Relaxed structures: P3121 GeO2(10-11) on P3221 SiO2(10-11)

1 cell of GeO2(10-11) on 1 of SiO2(10-11), with [1-210] along [1-210]; the film is strained by −1.1% and −3.4% in the plane and +1.5% along its normal. The learned potential PET-MAD placed the film on the substrate, for up to three pairs of terminations. DFT then relaxed up to 6 Å on each side of the interface, with the rest of the substrate held and the rest of the film rigid, and the same atoms of each slab alone.

The interface (18 Ge, 72 O and 18 Si atoms), relaxed in r2SCAN+rVV10:
108
Lattice="4.874 0 0 -2.437 6.8404 0 0 0 53.76" pbc="T T F"
O 3.217 0.142 7.015
O -1.694 5.485 7.161
Si 2.142 6.693 7.625
O 1.702 3.316 7.747
Si 2.88 4.304 8.204
O 0.51 1.047 8.359
Si 0.67 2.579 8.752
O -0.741 3.442 8.769
O 1.983 5.482 9.203
O 1.455 2.608 10.201
O 3.413 0.697 10.572
Si 1.172 5.924 10.593
O -0.284 5.261 10.794
Si 2.519 1.904 11.211
O 3.544 3.045 11.79
O 2.13 5.372 11.769
Si -1.305 4.657 11.917
O 1.675 1.264 12.427
O -0.762 5.041 13.385
Si 1.132 1.648 13.895
O 1.107 3.26 14.022
O -0.345 1.033 14.09
Si 0.173 4.455 14.567
O 2.092 1.036 15.043
O 1.107 5.65 15.112
Si 3.569 0.421 15.239
O -0.762 3.869 15.748
O 4.112 0.805 16.707
Si -1.305 4.253 17.217
O -1.33 5.864 17.343
O 2.092 3.638 17.412
Si 0.173 0.219 17.888
O 1.107 1.414 18.433
O -0.345 3.641 18.365
Si 1.132 3.026 18.56
O 1.675 6.474 19.07
O 1.675 3.41 20.028
Si 1.141 6.824 20.55
O 3.491 1.587 20.726
O -0.322 6.174 20.723
Si 2.573 2.811 21.23
O 2.125 6.224 21.687
O -1.327 3.977 21.758
Si -1.279 5.584 21.883
O 1.594 2.311 22.423
O -0.694 5.943 23.336
Si 1.153 2.722 23.92
O 1.295 4.316 24.121
O -0.393 2.379 24.209
Si 0.35 5.569 24.507
O 1.376 6.782 24.743
O 2.045 1.903 24.991
Si 3.589 1.469 25.19
O -0.53 5.337 25.854
O 3.917 1.569 26.758
O 1.239 2.98 27.604
Ge -0.425 5.644 27.559
Ge 0.241 1.61 27.994
O 1.345 0.286 28.123
O 1.213 5.678 28.181
O -1.219 4.287 28.314
Ge 1.959 4.158 28.645
O 4.234 1.755 29.49
O 1.699 3.688 30.306
O -1.059 5.322 31.074
Ge -0.347 1.415 31.168
Ge 2.803 4.007 31.619
O 1.314 6.741 31.597
O 1.319 1.247 31.654
O 3.859 2.711 32.113
Ge -0.353 6.564 32.06
O 1.81 4.343 33.009
O -0.626 6.108 33.727
O 3.861 0.921 34.531
Ge 2.092 3.91 34.682
O 1.316 2.384 35.036
Ge 0.392 6.47 35.096
O -1.121 3.717 35.159
Ge -0.346 2.191 35.511
O 1.435 5.187 35.659
O -0.627 6.828 36.465
O 4.248 1.752 37.184
O 1.424 3.405 37.988
Ge -0.345 6.394 38.139
O -1.121 4.868 38.492
Ge 0.392 2.114 38.553
O 1.316 6.201 38.616
Ge 2.091 4.675 38.967
O 1.435 0.831 39.115
O -0.627 2.471 39.922
O 1.811 4.236 40.64
O -1.013 5.889 41.444
Ge -0.38 1.984 41.565
O 3.647 0.506 41.836
Ge 2.749 4.702 42.024
O 1.242 1.829 42.153
Ge 2.053 0.29 42.52
O -1.08 3.292 42.661
O 1.634 5.097 43.269
O -0.806 6.474 44.06
O 3.493 1.311 44.552
Ge -0.813 2.906 44.604
O 0.861 3.089 44.877
Ge 1.652 4.659 44.986
O 3.263 4.174 45.45
Ge 2.359 0.297 45.594
O 1.028 5.822 46.051
O 1.361 0.954 46.724

The strained slab of P3121 GeO2(10-11) alone (18 Ge and 36 O atoms), relaxed in r2SCAN+rVV10:
54
Lattice="4.874 0 0 -2.437 6.8404 0 0 0 33.6" pbc="T T F"
O 3.644 0.83 7.027
O 0.964 2.813 7.571
Ge -0.157 1.51 8.056
O 3.231 4.458 8.159
Ge 1.624 3.956 8.637
O 0.841 5.525 8.795
Ge -0.838 5.748 8.966
O 1.008 0.486 9.099
O -0.783 2.217 9.633
O 1.652 3.506 10.352
O -1.079 5.334 10.95
Ge -0.35 1.52 11.149
O 1.271 6.812 11.491
Ge 2.78 3.912 11.579
O 1.24 1.283 11.834
Ge -0.361 6.625 12.034
O -0.983 2.76 12.236
O 1.81 4.342 12.956
O -0.626 6.107 13.674
O 3.861 0.919 14.478
Ge 2.092 3.909 14.629
O 1.316 2.382 14.983
Ge 0.392 6.469 15.043
O -1.121 3.716 15.106
Ge -0.346 2.189 15.458
O 1.435 5.186 15.606
O -0.627 6.826 16.412
O 4.248 1.751 17.131
O 1.424 3.404 17.935
Ge -0.345 6.393 18.085
O -1.121 4.867 18.439
Ge 0.392 2.113 18.499
O 1.316 6.2 18.562
Ge 2.091 4.673 18.914
O 1.435 0.83 19.062
O -0.627 2.47 19.869
O 1.811 4.235 20.587
O -1.013 5.888 21.391
Ge -0.38 1.983 21.512
O 3.647 0.505 21.783
Ge 2.749 4.701 21.971
O 1.242 1.828 22.1
Ge 2.053 0.288 22.467
O -1.08 3.291 22.608
O 1.634 5.096 23.215
O -0.806 6.473 24.007
O 3.493 1.309 24.498
Ge -0.813 2.905 24.551
O 0.861 3.088 24.824
Ge 1.652 4.657 24.933
O 3.263 4.173 25.397
Ge 2.359 0.296 25.541
O 1.028 5.821 25.998
O 1.361 0.953 26.67

The interface (18 Ge, 72 O and 18 Si atoms), relaxed in r2SCAN+rVV10:
108
Lattice="4.874 0 0 -2.437 6.8404 0 0 0 56" pbc="T T F"
O -0.618 2.595 7.605
Si 3.633 3.105 8.898
O -1.223 4.836 9.098
O 2.072 2.795 9.286
Si -1.845 5.871 10.061
O 1.151 0.482 10.156
Si 1.095 2.146 10.348
O -0.416 2.668 10.294
O 1.733 5.514 10.903
O 1.631 2.411 11.855
Si 1.123 5.906 12.377
O 3.544 0.659 12.48
O -0.387 5.304 12.472
Si 2.595 1.862 13.006
O 2.075 5.252 13.492
O 3.544 3.045 13.552
Si -1.305 4.657 13.678
O 1.675 1.264 14.188
O -0.762 5.041 15.146
Si 1.132 1.648 15.656
O 1.107 3.26 15.783
O -0.345 1.033 15.851
Si 0.173 4.455 16.328
O 2.092 1.036 16.805
O 1.107 5.65 16.873
Si 3.569 0.421 17
O -0.762 3.869 17.51
O 4.112 0.805 18.468
Si -1.305 4.253 18.978
O -1.33 5.864 19.105
O 2.092 3.638 19.173
Si 0.173 0.219 19.65
O -0.345 3.641 20.126
O 1.107 1.414 20.195
Si 1.132 3.026 20.321
O 1.675 6.474 20.831
O 1.675 3.41 21.79
Si 3.65 0.039 22.337
O 3.626 1.654 22.397
O -0.269 6.379 22.706
Si 2.708 2.876 22.911
O -1.157 4.044 23.341
O 2.166 6.214 23.459
Si -1.242 5.602 23.73
O 1.766 2.483 24.141
O -0.359 1.718 25.345
O -0.91 5.714 25.31
Si 1.068 2.452 25.574
O 0.778 3.886 26.238
O 2.088 1.629 26.527
Si 0.073 5.296 26.541
Si 3.623 1.132 26.553
O 1.27 6.371 26.554
O -0.507 1.667 27.872
O -0.628 5.401 27.997
O 2.421 3.866 29.227
Ge 4.165 1.205 29.523
Ge -1.428 5.245 29.529
O 2.313 6.493 29.95
O 2.479 1.177 29.975
O 0.057 2.579 30.269
Ge 1.78 2.738 30.372
O -0.405 5.149 30.952
O 2.18 3.215 31.994
Ge -0.667 5.46 32.665
O 0.055 1.527 32.753
O 2.571 0.109 33.139
O 2.564 5.614 33.236
Ge 1.044 2.862 33.274
Ge 4.214 0.265 33.701
O -0.016 4.183 33.653
O 2.01 2.478 34.663
O 4.446 0.713 35.382
O -0.041 5.9 36.186
Ge 1.728 2.911 36.337
O 2.504 4.437 36.69
Ge 3.428 0.351 36.751
O 0.067 3.104 36.814
Ge -0.708 4.63 37.165
O 2.385 1.634 37.313
O 2.01 6.834 38.12
O -0.428 5.069 38.838
O 2.396 3.416 39.642
Ge 4.165 0.426 39.793
O 0.067 1.953 40.147
Ge -1.446 4.707 40.207
O 2.503 0.62 40.27
Ge 1.729 2.146 40.622
O 2.385 5.99 40.77
O -0.427 4.349 41.576
O 2.009 2.585 42.294
O -0.041 0.932 43.098
Ge -0.674 4.837 43.219
O 0.173 6.315 43.49
Ge 1.071 2.119 43.679
O 2.578 4.992 43.807
Ge 1.767 6.531 44.174
O 0.026 3.529 44.315
O 2.186 1.724 44.923
O 4.626 0.346 45.714
O 0.327 5.51 46.206
Ge -0.241 3.915 46.258
O 2.959 3.732 46.531
Ge 2.168 2.162 46.641
O 0.557 2.647 47.105
Ge 1.461 6.524 47.249
O 2.792 0.999 47.706
O 2.458 5.867 48.378
